Relaxed structures: Fm-3m LiF(100) on P4/nmm LaOF(100)

6 cells of LiF(100) on 2 of LaOF(100), with [001] along [010]; the film is strained by +2.3% and −2.6% in the plane and +0.4% along its normal. The learned potential PET-MAD placed the film on the substrate, for up to three pairs of terminations. DFT then relaxed up to 6 Å on each side of the interface, with the rest of the substrate held and the rest of the film rigid, and the same atoms of each slab alone.

The interface (72 F, 18 La, 54 Li and 18 O atoms), relaxed in r2SCAN+rVV10:
162
Lattice="4.0587 0 0 0 11.5943 0 0 0 48" pbc="T T F"
O 0.004 0.122 6.556
La 2.029 1.296 6.645
F 0.006 2.889 6.628
O 0.004 5.92 6.556
La 2.029 7.093 6.645
F 0.006 8.686 6.628
La 4.058 4.572 8.484
La 4.058 10.369 8.484
O 2.028 0.053 8.553
F 2.03 2.913 8.575
O 2.028 5.85 8.553
F 2.03 8.71 8.575
La 2.028 1.248 10.641
F 0 2.899 10.607
O 0 5.788 10.602
La 2.028 7.045 10.641
F 0 8.696 10.607
O 0 11.585 10.602
O 2.029 0 12.643
F 2.029 2.899 12.643
La 0 4.543 12.643
O 2.029 5.797 12.643
F 2.029 8.696 12.643
La 0 10.34 12.643
O 0 0 14.673
La 2.029 1.254 14.673
F 0 2.899 14.673
O 0 5.797 14.673
La 2.029 7.052 14.673
F 0 8.696 14.673
O 2.029 0 16.702
F 2.029 2.899 16.702
La 0 4.543 16.702
O 2.029 5.797 16.702
F 2.029 8.696 16.702
La 0 10.34 16.702
La 2.03 1.246 18.702
F 0 2.902 18.715
O 0 5.817 18.732
La 2.029 7.07 18.72
O 0 11.582 18.74
F 0 8.701 18.761
F 2.03 2.929 20.679
La 0 4.571 20.801
O 2.029 5.842 20.789
F 2.03 8.677 20.845
O 2.03 11.588 20.751
La 0 10.359 20.872
La 2.029 1.345 22.605
F 0 2.913 22.608
O 0 0.19 22.74
La 2.029 7.038 22.744
O 0.001 5.863 22.808
F 0.002 8.698 22.901
Li 0.003 5.223 24.69
Li 0.005 9.056 24.859
F 2.034 5.318 25.043
F 2.034 8.935 25.115
F 2.034 1.304 25.197
Li 0.003 1.248 25.412
F 0.005 3.276 25.393
F 0.005 7.141 25.427
Li 2.035 3.407 25.465
Li 2.035 10.83 25.472
F 0.005 10.902 25.498
Li 2.038 7.12 25.698
Li 0.005 3.304 27.346
F 0.005 1.32 27.381
Li 2.034 1.315 27.437
F 2.034 3.27 27.37
Li 0.006 7.108 27.409
Li 0.005 10.913 27.402
F 2.034 10.961 27.404
F 0.005 5.195 27.502
Li 2.034 5.183 27.529
F 2.034 7.107 27.495
F 0.005 9.017 27.519
Li 2.035 9.042 27.513
Li 0.004 1.318 29.422
F 2.034 1.318 29.414
F 0.005 3.235 29.434
F 0.005 10.99 29.441
Li 2.033 3.243 29.454
Li 0.004 5.179 29.45
F 2.034 5.166 29.466
F 0.005 7.107 29.481
Li 2.033 7.113 29.484
Li 0.003 9.037 29.455
F 2.034 9.053 29.469
Li 2.033 10.978 29.454
F 0.004 1.314 31.45
Li 2.034 1.314 31.45
Li 0.004 3.247 31.45
F 2.034 3.247 31.45
F 0.004 5.179 31.45
Li 2.034 5.179 31.45
Li 0.004 7.111 31.45
F 2.034 7.111 31.45
F 0.004 9.044 31.45
Li 2.034 9.044 31.45
Li 0.004 10.976 31.45
F 2.034 10.976 31.45
Li 0.004 1.314 33.441
F 2.034 1.314 33.441
F 0.004 3.247 33.441
Li 2.034 3.247 33.441
Li 0.004 5.179 33.441
F 2.034 5.179 33.441
F 0.004 7.111 33.441
Li 2.034 7.111 33.441
Li 0.004 9.044 33.441
F 2.034 9.044 33.441
F 0.004 10.976 33.441
Li 2.034 10.976 33.441
F 0.004 1.314 35.432
Li 2.034 1.314 35.432
Li 0.004 3.247 35.432
F 2.034 3.247 35.432
F 0.004 5.179 35.432
Li 2.034 5.179 35.432
Li 0.004 7.111 35.432
F 2.034 7.111 35.432
F 0.004 9.044 35.432
Li 2.034 9.044 35.432
Li 0.004 10.976 35.432
F 2.034 10.976 35.432
Li 0.004 1.314 37.423
F 2.034 1.314 37.423
F 0.004 3.247 37.423
Li 2.034 3.247 37.423
Li 0.004 5.179 37.423
F 2.034 5.179 37.423
F 0.004 7.111 37.423
Li 2.034 7.111 37.423
Li 0.004 9.044 37.423
F 2.034 9.044 37.423
F 0.004 10.976 37.423
Li 2.034 10.976 37.423
F 0.005 1.314 39.416
Li 2.042 1.314 39.426
Li 0.013 3.247 39.426
F 2.034 3.247 39.416
F 0.005 5.179 39.416
Li 2.042 5.179 39.426
Li 0.013 7.111 39.426
F 2.034 7.112 39.416
F 0.005 9.044 39.416
Li 2.042 9.044 39.426
Li 0.013 10.976 39.426
F 2.034 10.976 39.416
Li 0.008 1.312 41.365
F 2.036 1.315 41.447
F 0.007 3.247 41.447
Li 2.037 3.245 41.365
Li 0.008 5.177 41.365
F 2.036 5.18 41.447
F 0.007 7.112 41.447
Li 2.037 7.109 41.365
Li 0.008 9.042 41.365
F 2.036 9.045 41.447
F 0.007 10.977 41.447
Li 2.037 10.974 41.365

The strained slab of Fm-3m LiF(100) alone (54 F and 54 Li atoms), relaxed in r2SCAN+rVV10:
108
Lattice="4.0587 0 0 0 11.5943 0 0 0 30.24" pbc="T T F"
F 2.035 1.316 7.129
F 0.006 3.249 7.13
F 2.035 5.181 7.131
F 0.006 7.113 7.131
F 2.035 9.046 7.13
F 0.006 10.978 7.129
Li 0.008 1.316 7.189
Li 2.036 3.248 7.189
Li 0.007 5.18 7.191
Li 2.037 7.112 7.189
Li 0.007 9.045 7.19
Li 2.036 10.977 7.189
F 0.006 1.316 9.146
Li 2.033 1.316 9.133
Li 0.005 3.248 9.135
F 2.035 3.249 9.146
F 0.006 5.181 9.147
Li 2.032 5.181 9.136
Li 0.006 7.113 9.135
F 2.035 7.114 9.147
F 0.006 9.046 9.146
Li 2.032 9.045 9.134
Li 0.004 10.978 9.133
F 2.035 10.978 9.146
Li 0.004 1.316 11.137
F 2.035 1.317 11.138
F 0.005 3.249 11.138
Li 2.034 3.249 11.139
Li 0.006 5.181 11.138
F 2.034 5.181 11.138
F 0.004 7.114 11.138
Li 2.039 7.114 11.14
Li 0.004 9.047 11.138
F 2.034 9.047 11.138
F 0.005 10.979 11.138
Li 2.033 10.978 11.139
F 0.004 1.317 13.132
Li 2.033 1.317 13.132
Li 0.004 3.25 13.132
F 2.033 3.25 13.132
F 0.004 5.182 13.132
Li 2.033 5.182 13.132
Li 0.004 7.115 13.132
F 2.033 7.115 13.132
F 0.004 9.047 13.132
Li 2.033 9.047 13.132
Li 0.004 10.979 13.132
F 2.033 10.979 13.132
Li 0.004 1.317 15.123
F 2.033 1.317 15.123
F 0.004 3.25 15.123
Li 2.033 3.25 15.123
Li 0.004 5.182 15.123
F 2.033 5.182 15.123
F 0.004 7.115 15.123
Li 2.033 7.115 15.123
Li 0.004 9.047 15.123
F 2.033 9.047 15.123
F 0.004 10.979 15.123
Li 2.033 10.979 15.123
F 0.004 1.317 17.114
Li 2.033 1.317 17.114
Li 0.004 3.25 17.114
F 2.033 3.25 17.114
F 0.004 5.182 17.114
Li 2.033 5.182 17.114
Li 0.004 7.115 17.114
F 2.033 7.115 17.114
F 0.004 9.047 17.114
Li 2.033 9.047 17.114
Li 0.004 10.979 17.114
F 2.033 10.979 17.114
Li 0.004 1.317 19.105
F 2.033 1.317 19.105
F 0.004 3.25 19.105
Li 2.033 3.25 19.105
Li 0.004 5.182 19.105
F 2.033 5.182 19.105
F 0.004 7.115 19.105
Li 2.033 7.115 19.105
Li 0.004 9.047 19.105
F 2.033 9.047 19.105
F 0.004 10.979 19.105
Li 2.033 10.979 19.105
F 0.004 1.317 21.099
Li 2.041 1.317 21.108
Li 0.012 3.25 21.108
F 2.034 3.25 21.099
F 0.004 5.182 21.099
Li 2.041 5.182 21.108
Li 0.012 7.115 21.108
F 2.034 7.115 21.099
F 0.004 9.047 21.099
Li 2.041 9.047 21.108
Li 0.012 10.979 21.108
F 2.034 10.979 21.099
Li 0.008 1.315 23.048
Li 2.037 3.248 23.048
Li 0.008 5.18 23.048
Li 2.037 7.113 23.048
Li 0.008 9.045 23.048
Li 2.037 10.977 23.048
F 2.035 1.318 23.13
F 0.006 3.251 23.13
F 2.035 5.183 23.13
F 0.006 7.115 23.13
F 2.035 9.048 23.13
F 0.006 10.98 23.13
